Relaxed point defects in Ag2HgSiTe2Se2 (C2)

Each is one defect in a periodic cell, named by the atoms that it adds and removes. Nearby atoms may have rearranged, and its site needn't be the most stable one. Unless it was free, the lattice is the bulk crystal's, which may come from another functional.

Cr in place of one Si atom (Ag12CrHg6Se12Si5Te12, charge +2, atomic moments summing to 1.9 μB), relaxed in HSE06:
48
Lattice="-4.0978 9.0846 -5.4803 4.0978 9.0846 5.4803 5.1808 0 -10.8775" pbc="T T T"
Se 1.612 10.633 -14.427
Ag 2.658 12.007 -12.528
Ag 2.542 5.915 -12.403
Te 0.684 7.868 -11.73
Hg 5.121 9.375 -10.916
Hg 5.139 15.457 -10.92
Te 2.985 10.924 -10.002
Te 2.979 4.8 -9.945
Ag 1.088 9.018 -9.249
Se 5.679 7.516 -8.914
Se -1.009 10.552 -8.924
Se 5.672 13.627 -8.882
Cr 3.894 0.307 -8.154
Si 3.888 6.345 -8.157
Si 3.888 12.405 -8.157
Se 2.096 7.515 -7.402
Se 2.104 13.628 -7.434
Ag 6.689 9.014 -7.062
Ag 0.036 12.05 -7.099
Ag -0.045 6.017 -6.965
Te 4.797 4.8 -6.369
Te -1.949 7.917 -6.289
Te 4.79 10.922 -6.315
Hg 2.575 3.401 -5.436
Hg 2.653 9.375 -5.399
Hg 2.636 15.453 -5.393
Te 7.094 7.871 -4.579
Te 0.468 10.935 -4.599
Te 0.404 4.851 -4.515
Ag 5.234 5.917 -3.912
Ag -1.462 9.125 -3.825
Ag 5.122 12 -3.789
Se 3.141 7.509 -3.428
Se 3.103 13.624 -3.391
Si 1.298 0.265 -2.719
Si 1.297 6.38 -2.72
Si 1.298 12.408 -2.719
Se -0.546 7.508 -2.01
Se -0.505 13.628 -2.048
Se 6.169 10.629 -1.888
Ag 4.058 9.125 -1.613
Te 2.191 4.852 -0.925
Te 2.126 10.934 -0.841
Hg 0.019 3.401 -0.005
Te 4.545 7.917 0.851
Ag 2.639 6.019 1.524
Ag 2.559 12.048 1.66
Se 3.604 10.551 3.486

Cr in place of one Si atom (Ag12CrHg6Se12Si5Te12, charge +1, atomic moments summing to 1.2 μB), relaxed in HSE06:
48
Lattice="-4.0978 9.0846 -5.4803 4.0978 9.0846 5.4803 5.1808 0 -10.8775" pbc="T T T"
Se 1.63 10.642 -14.426
Ag 2.619 11.979 -12.468
Ag 2.562 5.934 -12.428
Te 0.674 7.864 -11.755
Hg 5.112 9.399 -10.901
Te 2.993 4.813 -9.966
Te 2.968 10.914 -9.959
Ag 1.049 8.984 -9.259
Se 5.672 7.517 -8.91
Se -1.006 10.573 -8.92
Se 5.672 13.63 -8.895
Cr 3.891 0.331 -8.156
Si 3.888 6.336 -8.157
Si 3.888 12.427 -8.158
Se 2.104 7.516 -7.404
Se 2.105 13.631 -7.422
Ag 6.727 8.982 -7.054
Ag 0.033 12.045 -7.067
Ag -0.042 6.025 -6.978
Te 4.807 10.913 -6.358
Te 4.783 4.813 -6.349
Te -1.951 7.92 -6.314
Hg 2.556 3.395 -5.443
Hg 2.664 9.399 -5.414
Hg 2.637 15.443 -5.354
Te 7.105 7.865 -4.557
Te 0.473 10.927 -4.58
Te 0.402 4.863 -4.526
Ag 5.214 5.935 -3.888
Ag -1.459 9.103 -3.851
Ag 5.158 11.976 -3.849
Se 3.126 7.523 -3.428
Se 3.118 13.597 -3.389
Si 1.298 0.289 -2.718
Si 1.298 6.368 -2.719
Si 1.298 12.413 -2.719
Se -0.531 7.522 -2.009
Se -0.522 13.599 -2.049
Se 6.149 10.641 -1.891
Ag 4.056 9.103 -1.586
Te 2.194 4.863 -0.913
Te 2.122 10.926 -0.859
Hg -0.041 15.444 -0.083
Hg 0.039 3.396 0.004
Te 4.546 7.92 0.878
Ag 2.637 6.025 1.539
Ag 2.564 12.044 1.628
Se 3.601 10.572 3.483

Cr in place of one Si atom (Ag12CrHg6Se12Si5Te12, atomic moments summing to 1.9 μB), relaxed in HSE06:
48
Lattice="-4.0978 9.0846 -5.4803 4.0978 9.0846 5.4803 5.1808 0 -10.8775" pbc="T T T"
Se 1.676 10.619 -14.411
Ag 2.624 12.002 -12.458
Ag 2.584 5.911 -12.436
Te 0.705 7.857 -11.804
Hg 5.089 9.406 -10.904
Hg 5.12 15.502 -10.941
Te 3.012 4.815 -9.968
Te 2.943 10.909 -9.951
Ag 1.046 8.925 -9.307
Se 5.665 7.531 -8.918
Se -0.995 10.574 -8.924
Se 5.656 13.627 -8.904
Cr 3.888 0.373 -8.158
Si 3.888 6.344 -8.157
Si 3.888 12.419 -8.158
Se 2.111 7.531 -7.396
Se 2.121 13.627 -7.411
Ag 0.029 12.066 -7.07
Ag -0.021 6.005 -6.994
Ag 6.73 8.925 -7.007
Te -1.947 7.905 -6.359
Te 4.833 10.909 -6.365
Te 4.766 4.815 -6.347
Hg 2.538 3.356 -5.475
Hg 2.687 9.406 -5.411
Hg 2.655 15.502 -5.374
Te 0.494 10.945 -4.589
Te 0.414 4.87 -4.529
Te 7.071 7.857 -4.511
Ag 5.192 5.911 -3.88
Ag -1.408 9.072 -3.922
Ag 5.155 11.998 -3.859
Se 3.127 7.536 -3.415
Se 3.108 13.609 -3.413
Si 1.298 0.323 -2.719
Si 1.298 6.374 -2.719
Si 1.299 12.425 -2.719
Se -0.531 7.535 -2.022
Se -0.51 13.611 -2.026
Se 6.1 10.617 -1.904
Ag 4.002 9.07 -1.513
Te 2.183 4.869 -0.91
Te 2.102 10.945 -0.848
Hg 0.058 3.357 0.036
Te 4.541 7.904 0.922
Ag 2.614 6.004 1.554
Ag 2.568 12.068 1.632
Se 3.59 10.574 3.485

Cr in place of one Si atom (Ag12CrHg6Se12Si5Te12, charge -1, atomic moments summing to 2.6 μB), relaxed in HSE06:
48
Lattice="-4.0978 9.0846 -5.4803 4.0978 9.0846 5.4803 5.1808 0 -10.8775" pbc="T T T"
Se 1.762 10.561 -14.291
Ag 2.552 5.91 -12.383
Ag 2.697 12.04 -12.419
Te 0.836 7.963 -11.675
Hg 5.032 9.43 -10.944
Hg 5.054 15.63 -10.873
Hg 5.298 3.25 -10.696
Te 3.042 4.756 -9.955
Te 2.927 10.941 -9.912
Ag 1.079 8.958 -9.132
Se 5.628 7.493 -9.002
Se -1.01 10.586 -8.934
Se 5.655 13.679 -8.913
Cr 3.891 0.292 -8.154
Si 3.888 6.303 -8.158
Si 3.888 12.48 -8.158
Se 2.12 13.68 -7.404
Se 2.148 7.492 -7.312
Ag 6.699 8.956 -7.18
Ag 0.044 12.068 -7.072
Ag -0.013 5.978 -7.003
Te 4.735 4.758 -6.359
Te -1.946 7.887 -6.383
Te 4.85 10.941 -6.404
Hg 2.478 3.251 -5.62
Hg 2.743 9.431 -5.371
Hg 2.721 15.628 -5.443
Te 6.943 7.967 -4.636
Te 0.52 10.94 -4.584
Te 0.431 4.83 -4.541
Ag -1.369 9.026 -3.954
Ag 5.225 5.914 -3.935
Ag 5.078 12.036 -3.897
Se 3.126 7.501 -3.403
Se 3.072 13.65 -3.447
Si 1.297 0.328 -2.719
Si 1.298 6.334 -2.719
Si 1.298 12.446 -2.719
Se -0.531 7.5 -2.035
Se 6.017 10.56 -2.025
Se -0.476 13.651 -1.991
Ag 3.966 9.027 -1.485
Te 2.165 4.829 -0.898
Te 2.074 10.939 -0.854
Te 4.54 7.887 0.945
Ag 2.608 5.978 1.564
Ag 2.553 12.07 1.632
Se 3.605 10.586 3.495

Cr in place of one Si atom (Ag12CrHg6Se12Si5Te12, charge -2, atomic moments summing to 3.4 μB), relaxed in HSE06:
48
Lattice="-4.0978 9.0846 -5.4803 4.0978 9.0846 5.4803 5.1808 0 -10.8775" pbc="T T T"
Se 1.974 10.524 -14.453
Ag 2.473 5.937 -12.365
Ag 2.642 11.96 -12.447
Te 0.785 8.034 -11.773
Hg 4.934 9.475 -10.947
Hg 5.012 15.691 -10.926
Te 3.062 4.737 -9.965
Te 2.847 10.961 -9.872
Ag 1.022 8.845 -9.198
Se 5.604 7.514 -8.999
Se -1.004 10.587 -8.929
Se 5.641 13.701 -8.936
Cr 3.888 0.694 -8.157
Si 3.888 6.289 -8.158
Si 3.888 12.506 -8.158
Se 2.136 13.702 -7.381
Se 2.173 7.513 -7.316
Ag 6.754 8.844 -7.116
Ag 0.07 12.07 -7.076
Ag 0.061 5.938 -7.036
Te -1.928 7.828 -6.454
Te 4.714 4.736 -6.351
Te 4.929 10.96 -6.443
Hg 2.414 3.266 -5.63
Hg 2.843 9.475 -5.368
Hg 2.764 15.69 -5.391
Te 0.582 10.929 -4.602
Te 0.389 4.865 -4.517
Te 6.991 8.035 -4.541
Ag -1.21 8.89 -4.05
Ag 5.302 5.938 -3.952
Ag 5.135 11.959 -3.869
Se 3.093 13.612 -3.454
Se 3.132 7.492 -3.441
Si 1.299 0.342 -2.719
Si 1.297 6.361 -2.719
Si 1.299 12.441 -2.718
Se -0.537 7.492 -1.997
Se -0.497 13.613 -1.985
Se 5.802 10.523 -1.862
Ag 3.807 8.888 -1.388
Te 2.205 4.865 -0.922
Te 2.016 10.928 -0.835
Hg 0.181 3.266 0.192
Te 4.525 7.828 1.016
Ag 2.535 5.939 1.597
Ag 2.526 12.069 1.64
Se 3.6 10.586 3.492
